Relaxed structures from a DFT study of a Ga dangling bond (backed by two As and one O) near the interface of Al2O3 on Ga-terminated GaAs(001)

They can include metastable forms and reference structures, such as a clean host or a free molecule. Learned potentials proposed many of the starting structures, and made any amorphous part.

A periodic cell (Al56As48Ga56HO95, charge +1), relaxed in r2SCAN:
256
Lattice="11.3358 0 0 0 11.3358 0 -0.0466 0.1965 31.2178" pbc="T T T"
Ga 8.662 8.698 0.168
Ga 2.571 8.819 0.243
Ga 8.16 2.742 0.266
O 1.74 4.095 0.258
Ga 5.789 5.5 0.328
Ga 0.127 11.251 0.318
Ga 5.266 0.471 0.501
Ga 2.862 2.906 0.991
As 9.812 4.29 1.388
As 1.257 7.15 1.48
As 7.059 7.264 1.487
As 4.099 10.054 1.712
As 9.892 10.058 1.746
As 1.333 1.333 1.916
As 6.965 1.459 1.883
As 4.368 4.442 1.964
Ga 8.456 5.739 2.917
Ga 11.219 2.964 2.993
Ga 2.692 5.842 3.041
Ga 5.607 8.603 3.005
Ga 11.294 8.533 3.054
Ga 8.448 0.042 3.202
Ga 5.701 2.966 3.335
Ga 2.78 11.347 3.299
As 9.847 7.123 4.448
As 9.846 1.561 4.512
As 1.327 4.346 4.454
As 4.161 7.225 4.468
As 6.997 9.956 4.535
As 4.202 1.507 4.616
As 7.134 4.433 4.574
As 1.32 9.923 4.588
Ga 11.258 0.098 5.914
Ga 2.737 2.945 5.937
Ga 11.268 5.748 5.901
Ga 5.59 5.802 5.896
Ga 8.444 8.534 5.908
Ga 5.624 0.075 5.982
Ga 8.475 2.952 5.974
Ga 2.783 8.575 5.976
As 4.187 4.364 7.327
As 9.851 9.996 7.321
As 1.339 1.499 7.357
As 7.042 1.522 7.366
As 9.883 4.351 7.38
As 1.348 7.155 7.358
As 7.008 7.17 7.363
As 4.191 10.003 7.383
Ga 8.461 0.084 8.748
Ga 2.766 0.083 8.776
Ga 5.595 2.938 8.754
Ga 11.267 2.912 8.779
Ga 8.43 5.747 8.769
Ga 2.78 5.761 8.761
Ga 5.612 8.598 8.786
Ga 11.277 8.603 8.76
As 4.195 1.502 10.175
As 9.857 1.483 10.206
As 1.358 4.338 10.156
As 7.016 4.335 10.206
As 4.18 7.19 10.198
As 9.84 7.188 10.171
As 1.358 10.004 10.221
As 7.05 10.024 10.174
Ga 11.283 5.771 11.542
Ga 5.641 0.095 11.579
Ga 11.288 0.098 11.64
Ga 2.746 2.908 11.55
Ga 8.407 2.872 11.612
Ga 5.611 5.791 11.598
Ga 8.445 8.611 11.599
Ga 2.772 8.582 11.657
As 4.149 4.34 12.929
As 9.882 4.32 12.934
As 1.379 1.537 13.046
As 1.328 7.125 13.042
As 6.989 7.254 13.039
As 4.25 10.038 13.023
As 9.882 9.979 13.048
As 6.998 1.47 13.096
Ga 8.487 5.78 14.257
Ga 2.881 0.157 14.419
Ga 5.453 2.926 14.376
Ga 11.289 2.996 14.43
Ga 2.757 5.66 14.411
Ga -0.023 8.589 14.485
Ga 8.44 11.327 14.477
Ga 5.565 8.641 14.561
As 6.973 4.4 15.596
As 9.887 1.494 15.782
As 9.851 7.056 15.829
As 1.577 9.979 15.775
As 3.912 7.235 15.856
As 4.126 1.625 15.973
As 1.366 4.312 15.968
As 7.093 9.982 16.08
Ga 5.783 6.133 16.739
Ga 8.267 2.878 16.899
Ga 0.235 0.209 16.98
Ga 5.821 0.411 17.231
Ga 0.183 5.995 17.326
Ga 8.278 8.116 17.341
Ga 2.43 2.706 17.587
Ga 2.614 8.662 17.722
O 7.02 1.78 17.872
O 6.708 7.221 17.912
O 0.907 7.703 17.915
O 1.311 1.244 18.19
O 8.719 3.717 18.444
O 11.184 10.419 18.431
O 4.327 8.44 18.583
O 4.785 11.279 18.7
Al 11.111 8.718 18.835
O 2.974 3.88 18.929
O 11.269 5.101 18.926
O 9.435 8.027 18.876
O 2.337 9.995 19.232
Al 7.55 2.43 19.49
Al 5.797 7.641 19.515
Al 1.124 11.305 19.567
Al 10.04 3.887 19.671
Al 4.067 9.775 19.772
O 6.364 3.792 20.007
Al 5.212 0.806 20.139
Al 4.379 4.012 20.125
O 4.878 6.027 20.09
Al 1.367 4.783 20.154
O 6.926 0.783 20.315
O 9.145 2.318 20.295
O 0.375 3.182 20.333
O 1.873 6.615 20.287
O 7.311 6.911 20.37
O 6.098 9.34 20.37
Al 8.855 7.692 20.588
O -0.003 8.62 20.604
O 4.362 2.235 20.756
O 9.039 4.922 20.843
Al 7.229 5.195 20.775
O 10.898 11.293 20.773
O 1.863 0.888 21.005
Al 3.474 6.686 21.007
O 3.912 8.419 21.109
O 8.737 9.371 21.117
Al 7.337 10.511 21.192
O 4.287 11.01 21.192
O 3.053 4.647 21.262
Al 9.74 1.139 21.353
Al 0.564 7.088 21.422
Al 10.402 9.816 21.602
Al 0.906 2.218 21.669
O 0.297 5.301 21.653
Al 3.381 1.177 21.856
O 9.877 7.139 22.04
O 8.568 0.252 22.219
Al 5.02 9.277 22.258
Al 9.977 5.267 22.396
O 6.732 5.193 22.485
O 10.769 1.871 22.609
O 2.176 2.734 22.822
O 6.47 10.328 22.824
O 3.548 6.555 22.882
Al 2.971 4.48 23.035
O 1.046 7.678 23.029
O 6.046 7.869 23.022
O 6.664 2.107 23.253
O 9.008 3.858 23.296
Al 5.386 6.186 23.326
O 10.754 9.693 23.329
O 3.99 0.829 23.477
Al 7.217 3.794 23.496
O 4.623 4.376 23.61
O 3.708 9.392 23.585
Al 7.661 0.347 23.755
Al 10.639 7.622 23.842
Al 2.642 7.904 23.803
Al 9.837 2.467 24.001
O 10.625 5.825 24.024
Al 7.146 8.851 24.09
O 1.487 0.688 24.28
Al 5.338 1.609 24.285
Al 0.378 10.668 24.486
Al 3.077 10.882 24.475
Al 1.535 2.571 24.624
O 2.022 4.445 24.558
O 8.249 10.187 24.557
O 8.772 7.808 24.678
O 8.761 1.396 24.832
O 11.154 3.091 24.957
O 1.761 9.686 25.029
O 6.811 4.221 25.143
O 5.285 6.289 25.073
O 6.426 0.491 25.209
Al 5.001 4.452 25.408
Al 10.865 4.81 25.405
O 4.676 2.645 25.517
O 2.323 7.177 25.474
Al 9.475 9.387 25.516
O 11.015 8.171 25.579
O 6.107 8.956 25.614
O 10.602 10.78 25.832
O 3.987 11.388 25.949
Al 2.24 5.456 26.028
Al 1.331 8.457 26.246
O 9.383 5.133 26.328
Al 5.844 7.335 26.341
Al 7.796 1.149 26.422
O 2.027 2.305 26.38
Al 5.652 10.52 26.385
Al 8.954 7.094 26.51
Al 3.704 1.727 26.613
O 3.752 4.857 26.645
Al 7.598 4.569 26.708
O 0.62 5.237 26.741
O 7.329 6.503 26.809
O 7.922 2.783 27.031
O 8.861 8.906 27.1
O 4.606 7.229 27.583
Al 10.542 11.093 27.562
O 6.689 11.488 27.612
O 9.08 0.693 27.801
Al 0.862 2.3 27.784
O 6.045 4.523 27.79
O 2.088 9.01 27.765
O 4.832 9.831 27.859
O 0.706 0.554 28.026
O 10.673 3.164 27.991
O 9.939 6.915 28.001
Al 10.394 5.172 28.109
O 4.35 1.673 28.227
Al 4.502 5.534 28.262
Al 9.011 2.652 28.427
Al 3.745 8.529 28.402
O 11.006 9.695 28.507
O 8.622 4.512 28.745
Al 9.651 8.547 28.772
Al 4.82 11.305 28.788
Al 1.422 10.348 28.926
O 1.861 2.84 29.129
O 3.016 5.393 29.103
Al 7.688 11.454 29.225
Al 6.944 4.851 29.288
O 3.018 11.289 29.304
Al 3.135 1.718 29.545
O 0.092 5.343 29.59
O 5.674 6.024 29.73
O 8.424 9.841 29.715
Al 1.71 4.58 29.799
O 8.28 1.848 29.877
O 3.519 8.479 30.082
O 6.007 11.446 30.092
H 10.769 0.952 30.4
O 9.782 7.725 30.475
O 1.167 10.135 30.709
O 6.899 4.22 30.925
O 3.942 1.972 31.066
Ga 10.854 6.26 31.146

A periodic cell (Al56As48Ga56HO95, charge +1), relaxed in r2SCAN:
256
Lattice="11.3358 0 0 0 11.3358 0 -0.0466 0.1965 31.2178" pbc="T T T"
Ga 8.669 8.687 0.165
Ga 8.167 2.737 0.273
O 1.719 4.06 0.253
Ga 5.799 5.491 0.319
Ga 2.578 8.821 0.255
Ga 0.127 11.253 0.324
Ga 5.27 0.477 0.508
Ga 2.86 2.892 0.99
As 9.803 4.296 1.398
As 1.25 7.155 1.489
As 7.046 7.267 1.488
As 4.091 10.066 1.726
As 9.875 10.065 1.746
As 1.321 1.335 1.928
As 6.952 1.476 1.896
As 4.354 4.45 1.953
Ga 8.431 5.745 2.925
Ga 11.2 2.968 3.001
Ga 2.674 5.843 3.045
Ga 5.588 8.605 3.013
Ga 11.269 8.538 3.059
Ga 8.425 0.045 3.208
Ga 5.671 2.98 3.343
Ga 2.755 11.349 3.315
As 9.81 1.573 4.521
As 1.293 4.361 4.463
As 9.809 7.139 4.457
As 4.125 7.236 4.478
As 6.962 9.969 4.545
As 4.163 1.524 4.626
As 7.093 4.451 4.589
As 1.278 9.934 4.602
Ga 11.208 0.108 5.93
Ga 5.538 5.815 5.917
Ga 11.22 5.759 5.909
Ga 8.396 8.546 5.923
Ga 5.577 0.088 5.99
Ga 2.688 2.957 5.951
Ga 8.427 2.961 5.984
Ga 2.734 8.582 5.988
As 9.786 10.017 7.343
As 1.275 1.521 7.374
As 6.98 1.541 7.38
As 4.118 4.386 7.35
As 9.822 4.372 7.39
As 1.282 7.173 7.371
As 6.946 7.196 7.382
As 4.129 10.025 7.392
Ga 2.696 0.102 8.788
Ga 8.383 0.101 8.773
Ga 11.193 2.933 8.797
Ga 5.522 2.954 8.769
Ga 2.693 5.778 8.787
Ga 8.359 5.763 8.782
Ga 5.538 8.624 8.805
Ga 11.204 8.615 8.778
As 4.108 1.529 10.194
As 9.763 1.519 10.225
As 1.256 4.366 10.195
As 6.929 4.364 10.219
As 4.09 7.22 10.212
As 9.753 7.208 10.193
As 1.28 10.025 10.232
As 6.954 10.057 10.209
Ga 5.534 0.131 11.621
Ga 11.195 0.12 11.633
Ga 2.659 2.937 11.571
Ga 8.304 2.907 11.639
Ga 5.513 5.819 11.609
Ga 11.161 5.786 11.595
Ga 8.337 8.617 11.617
Ga 2.684 8.61 11.68
As 1.267 1.565 13.044
As 4.051 4.383 12.953
As 9.716 4.37 13.008
As 9.772 10.012 13.031
As 6.865 1.544 13.133
As 1.229 7.152 13.068
As 6.868 7.272 13.067
As 4.151 10.056 13.068
Ga 2.755 0.187 14.422
Ga 11.162 3.009 14.423
Ga 2.655 5.692 14.443
Ga 8.259 5.78 14.375
Ga 8.322 11.369 14.439
Ga 5.353 3.037 14.463
Ga 11.185 8.621 14.469
Ga 5.47 8.648 14.611
As 9.741 1.527 15.76
As 6.717 4.537 15.843
As 9.694 7.116 15.829
As 1.43 10.009 15.762
As 3.908 7.17 15.91
As 3.971 1.682 15.986
As 1.246 4.327 15.956
As 7.021 10.018 16.056
Ga 8.109 2.914 16.872
Ga 0.022 0.184 16.961
Ga 5.75 0.479 17.113
Ga 0.016 6.011 17.244
Ga 5.422 6.045 17.417
Ga 8.169 8.16 17.401
Ga 2.525 8.504 17.501
Ga 2.212 2.701 17.614
O 6.915 1.775 17.884
O 0.812 7.67 17.896
O 6.547 7.462 18.021
O 1.069 1.272 18.159
O 8.642 3.655 18.447
O 10.941 10.426 18.415
O 4.749 11.311 18.607
O 4.112 8.546 18.679
O 11.133 5.066 18.827
Al 11.045 8.721 18.826
O 9.372 8.002 18.92
O 2.683 3.754 19.111
O 4.727 5.605 19.166
O 2.055 10.078 19.174
Al 3.748 10.073 19.447
Al 7.537 2.376 19.497
Al 0.92 11.384 19.547
Al 9.954 3.837 19.643
Al 5.837 7.93 19.647
Al 1.199 4.718 19.94
Al 4.455 3.815 19.979
Al 5.282 0.643 20.125
O 6.403 3.735 20.065
O 1.974 6.44 20.186
O 6.976 0.743 20.33
O 9.126 2.276 20.302
O 0.253 3.161 20.293
O 7.244 6.874 20.399
Al 3.681 6.329 20.525
O 6.241 9.466 20.47
O 4.399 2.095 20.609
Al 8.816 7.652 20.644
O 0.051 8.542 20.582
O 9.061 4.915 20.83
Al 7.279 5.144 20.805
O 10.874 11.25 20.795
O 1.808 0.956 20.928
O 4.622 7.702 21.014
O 4.147 10.892 21.033
O 8.797 9.342 21.183
O 3.698 4.713 21.306
Al 7.454 10.546 21.29
Al 9.771 1.143 21.384
Al 0.724 7.038 21.366
Al 0.923 2.302 21.644
O 0.328 5.29 21.555
Al 10.476 9.737 21.61
Al 3.356 1.156 21.754
O 9.849 7.108 22.078
Al 5.218 9.082 22.178
O 8.615 0.272 22.277
Al 10.016 5.264 22.384
O 6.767 5.19 22.493
O 10.815 1.896 22.603
O 2.266 2.811 22.702
O 6.522 10.305 22.87
O 1.11 7.641 22.977
Al 3.197 4.566 23.05
O 3.588 6.442 23.083
O 6.198 7.825 23.123
O 4.078 0.805 23.345
O 6.73 2.09 23.269
O 9.04 3.865 23.29
O 10.836 9.674 23.329
Al 5.436 6.173 23.394
O 3.76 9.294 23.358
Al 7.225 3.794 23.522
O 4.791 4.295 23.723
Al 7.715 0.356 23.81
Al 10.701 7.594 23.821
Al 2.7 7.824 23.788
Al 9.879 2.484 24.005
O 10.726 5.797 24
O 1.593 0.682 24.17
Al 7.238 8.851 24.159
Al 5.373 1.602 24.261
Al 3.195 10.821 24.323
O 2.146 4.406 24.538
Al 0.488 10.666 24.453
Al 1.625 2.59 24.565
O 8.337 10.196 24.596
O 8.856 7.805 24.711
O 8.829 1.407 24.864
O 11.232 3.093 24.923
O 1.884 9.655 24.939
O 6.481 0.494 25.224
O 6.922 4.196 25.193
O 5.393 6.25 25.152
Al 10.936 4.801 25.398
O 4.739 2.59 25.55
Al 5.114 4.411 25.517
O 2.376 7.165 25.489
O 11.11 8.177 25.549
Al 9.59 9.388 25.514
O 6.181 8.95 25.663
O 10.735 10.777 25.826
O 4.049 11.332 25.84
Al 2.314 5.434 26.005
Al 1.416 8.473 26.215
O 2.064 2.252 26.334
O 9.465 5.138 26.331
Al 7.847 1.15 26.444
Al 5.922 7.327 26.393
Al 5.707 10.523 26.395
Al 9.028 7.109 26.523
Al 3.726 1.644 26.573
Al 7.695 4.569 26.747
O 3.794 4.836 26.687
O 0.699 5.202 26.73
O 7.417 6.516 26.877
O 7.969 2.774 27.07
O 8.962 8.925 27.101
O 4.646 7.237 27.604
Al 10.606 11.093 27.56
O 6.75 11.476 27.624
Al 0.912 2.305 27.75
O 2.128 9.04 27.744
O 9.145 0.689 27.808
O 6.082 4.532 27.774
O 4.851 9.846 27.856
O 0.761 0.563 28.04
O 10.72 3.164 27.987
O 10.029 6.924 27.998
Al 10.457 5.173 28.096
O 4.359 1.613 28.196
Al 4.53 5.541 28.28
Al 9.069 2.637 28.446
Al 3.769 8.537 28.4
O 11.055 9.71 28.536
O 8.659 4.521 28.729
Al 9.712 8.551 28.78
Al 4.837 11.284 28.824
Al 1.457 10.351 28.947
O 1.911 2.856 29.091
O 3.073 5.402 29.168
Al 7.725 11.447 29.234
Al 6.98 4.859 29.279
O 3.046 11.278 29.35
Al 3.159 1.717 29.528
O 0.129 5.342 29.591
O 5.719 6.034 29.725
O 8.453 9.833 29.717
Al 1.743 4.577 29.801
O 8.319 1.839 29.891
O 3.517 8.498 30.077
O 6.036 11.443 30.109
H 10.786 0.956 30.399
O 9.799 7.716 30.478
O 1.178 10.139 30.731
O 6.913 4.212 30.911
O 3.956 1.981 31.055
Ga 10.871 6.248 31.146

A periodic cell (Al56As48Ga56HO95, charge -1), relaxed in r2SCAN:
256
Lattice="11.3358 0 0 0 11.3358 0 -0.0466 0.1965 31.2178" pbc="T T T"
Ga 8.669 8.704 0.157
Ga 2.585 8.829 0.23
Ga 8.166 2.756 0.268
O 1.717 4.079 0.254
Ga 5.798 5.517 0.323
Ga 0.14 11.26 0.31
Ga 5.272 0.48 0.493
Ga 2.862 2.909 0.986
As 9.822 4.301 1.379
As 1.267 7.161 1.468
As 7.069 7.274 1.487
As 4.108 10.062 1.704
As 9.898 10.066 1.733
As 1.339 1.335 1.916
As 6.967 1.468 1.878
As 4.369 4.451 1.948
Ga 8.464 5.745 2.916
Ga 11.222 2.97 2.989
Ga 2.695 5.849 3.035
Ga 11.298 8.539 3.047
Ga 5.613 8.611 3.004
Ga 8.451 0.047 3.195
Ga 5.699 2.974 3.329
Ga 2.786 11.349 3.298
As 1.329 4.353 4.445
As 9.852 7.129 4.44
As 9.847 1.566 4.502
As 4.164 7.231 4.458
As 7.001 9.962 4.529
As 4.203 1.513 4.609
As 7.136 4.437 4.564
As 1.323 9.924 4.58
Ga 11.257 0.1 5.91
Ga 2.736 2.949 5.937
Ga 5.59 5.805 5.893
Ga 11.268 5.751 5.903
Ga 8.444 8.536 5.909
Ga 5.623 0.079 5.982
Ga 8.473 2.952 5.973
Ga 2.784 8.575 5.975
As 1.335 1.501 7.345
As 4.188 4.369 7.315
As 1.349 7.155 7.35
As 9.85 9.998 7.311
As 7.04 1.523 7.36
As 9.88 4.352 7.372
As 7.005 7.172 7.353
As 4.188 10.004 7.374
Ga 2.758 0.082 8.776
Ga 8.454 0.077 8.752
Ga 5.59 2.938 8.758
Ga 11.262 2.911 8.781
Ga 8.423 5.745 8.772
Ga 2.78 5.761 8.765
Ga 5.607 8.596 8.79
Ga 11.275 8.602 8.762
As 1.362 4.331 10.144
As 4.188 1.497 10.161
As 9.846 1.482 10.192
As 7.006 4.336 10.199
As 4.172 7.193 10.194
As 9.838 7.185 10.157
As 1.352 10.004 10.214
As 7.044 10.015 10.169
Ga 11.28 5.763 11.538
Ga 5.626 0.086 11.585
Ga 11.269 0.093 11.643
Ga 2.745 2.9 11.556
Ga 8.396 2.867 11.619
Ga 5.595 5.789 11.614
Ga 8.433 8.589 11.606
Ga 2.773 8.594 11.673
As 4.136 4.326 12.925
As 9.876 4.319 12.912
As 1.357 1.534 13.035
As 1.311 7.133 13.025
As 6.994 7.23 13.033
As 4.257 10.028 13.034
As 9.855 9.982 13.038
As 6.972 1.472 13.078
Ga 8.433 5.701 14.283
Ga 2.865 0.155 14.411
Ga 5.504 2.982 14.412
Ga 11.251 2.987 14.427
Ga 2.749 5.678 14.402
Ga 11.291 8.591 14.482
Ga 8.401 11.331 14.478
Ga 5.588 8.602 14.592
As 6.921 4.464 15.673
As 9.855 1.49 15.777
As 4.193 6.978 15.8
As 9.797 7.064 15.787
As 1.594 9.94 15.76
As 4.085 1.656 15.948
As 1.317 4.34 15.941
As 7.094 9.971 16.076
Ga 0.2 0.171 16.933
Ga 8.154 2.852 16.878
Ga 5.73 0.364 17.198
Ga 0.094 6.03 17.294
Ga 2.804 8.238 17.305
Ga 8.283 8.057 17.409
Ga 5.459 5.55 17.533
Ga 2.334 2.716 17.553
O 6.913 1.749 17.895
O 1.015 7.647 17.852
O 6.661 7.355 17.964
O 1.242 1.261 18.145
O 8.617 3.671 18.448
O 11.026 10.507 18.399
O 4.09 8.394 18.648
O 4.644 11.147 18.609
O 9.633 8.068 18.799
Al 0.089 8.835 18.841
O 11.17 5.104 18.888
O 2.735 3.798 19.045
O 1.901 9.943 19.43
Al 7.457 2.413 19.512
Al 6.018 7.741 19.603
Al 0.956 11.429 19.568
Al 9.918 3.877 19.67
Al 3.58 9.616 19.818
Al 4.375 3.782 20.033
Al 1.272 4.74 20.015
Al 5.168 0.558 20.055
O 6.316 3.77 20.125
O 6.871 0.679 20.31
O 9.051 2.29 20.31
O 0.248 3.159 20.295
O 1.927 6.495 20.303
O 7.568 6.98 20.338
O 5.225 6.319 20.418
Al 9.106 7.739 20.512
O 6.111 9.311 20.528
O 4.351 2.055 20.615
O 11.296 8.54 20.63
Al 7.113 5.324 20.783
O 10.859 11.313 20.791
O 8.995 4.885 20.878
O 1.797 0.974 20.988
Al 3.571 6.616 21.005
O 8.794 9.382 21.131
O 3.709 8.413 21.206
Al 7.372 10.489 21.239
O 4.146 10.893 21.154
O 3.396 4.662 21.255
Al 9.709 1.161 21.373
Al 0.623 7.026 21.439
O 0.322 5.238 21.645
Al 10.446 9.817 21.61
Al 0.873 2.306 21.667
Al 3.354 1.118 21.779
O 9.946 7.111 22.075
Al 4.994 9.289 22.184
O 8.556 0.266 22.25
Al 9.968 5.252 22.381
O 6.797 5.265 22.544
O 10.756 1.894 22.621
O 2.167 2.822 22.783
O 3.561 6.502 22.923
O 6.451 10.359 22.86
Al 3.071 4.507 23.004
O 1.079 7.668 23.037
O 6.014 7.904 23.034
O 6.688 2.13 23.263
O 9.02 3.871 23.346
Al 5.421 6.207 23.312
O 10.786 9.724 23.339
O 3.992 0.86 23.422
Al 7.226 3.827 23.497
O 4.7 4.345 23.639
O 3.721 9.411 23.607
Al 7.65 0.376 23.768
Al 10.668 7.598 23.829
Al 2.694 7.894 23.757
Al 9.846 2.481 24.024
O 10.662 5.808 24.028
Al 7.107 8.906 24.064
O 1.508 0.736 24.251
Al 5.33 1.651 24.252
Al 0.395 10.719 24.481
Al 3.088 10.905 24.452
Al 1.571 2.619 24.592
O 2.097 4.461 24.55
O 8.242 10.206 24.565
O 8.8 7.82 24.681
O 8.768 1.411 24.86
O 11.184 3.099 24.968
O 5.313 6.297 25.076
O 1.765 9.76 25.062
O 6.418 0.529 25.216
O 6.838 4.22 25.168
Al 5.03 4.465 25.417
Al 10.888 4.813 25.41
O 4.69 2.656 25.525
O 2.361 7.211 25.462
Al 9.494 9.4 25.48
O 11.04 8.177 25.572
O 6.115 8.976 25.623
O 10.605 10.806 25.822
O 3.993 11.411 25.931
Al 2.277 5.485 26.001
Al 1.358 8.485 26.217
O 9.413 5.138 26.348
Al 5.867 7.35 26.334
Al 7.792 1.178 26.425
O 2.042 2.323 26.368
Al 5.651 10.545 26.364
Al 8.982 7.122 26.49
Al 3.711 1.74 26.602
Al 7.622 4.588 26.71
O 3.776 4.885 26.664
O 0.659 5.248 26.735
O 7.358 6.524 26.814
O 7.937 2.803 27.062
O 8.895 8.935 27.089
O 6.683 0.176 27.618
O 4.631 7.248 27.59
Al 10.543 11.101 27.55
O 9.08 0.698 27.817
Al 0.877 2.314 27.76
O 6.078 4.547 27.809
O 2.097 9.019 27.762
O 4.836 9.855 27.846
O 0.71 0.569 28.013
O 10.691 3.176 27.993
O 9.96 6.934 27.993
Al 10.418 5.192 28.099
O 4.362 1.694 28.219
Al 4.536 5.553 28.27
Al 9.033 2.67 28.444
Al 3.759 8.551 28.39
O 11.017 9.718 28.516
O 8.662 4.531 28.778
Al 9.667 8.563 28.756
Al 4.849 11.332 28.768
Al 1.433 10.365 28.909
O 1.871 2.848 29.115
O 3.092 5.366 29.172
Al 7.707 11.47 29.217
Al 6.982 4.884 29.297
O 3.034 11.303 29.289
Al 3.146 1.73 29.532
O 0.129 5.369 29.575
O 5.727 6.074 29.733
O 8.43 9.85 29.71
Al 1.734 4.581 29.798
O 8.3 1.86 29.889
O 3.536 8.485 30.072
O 6.021 11.463 30.089
H 10.787 0.966 30.393
O 9.792 7.735 30.466
O 1.186 10.151 30.699
O 6.902 4.23 30.925
O 3.944 1.979 31.059
Ga 10.87 6.27 31.132
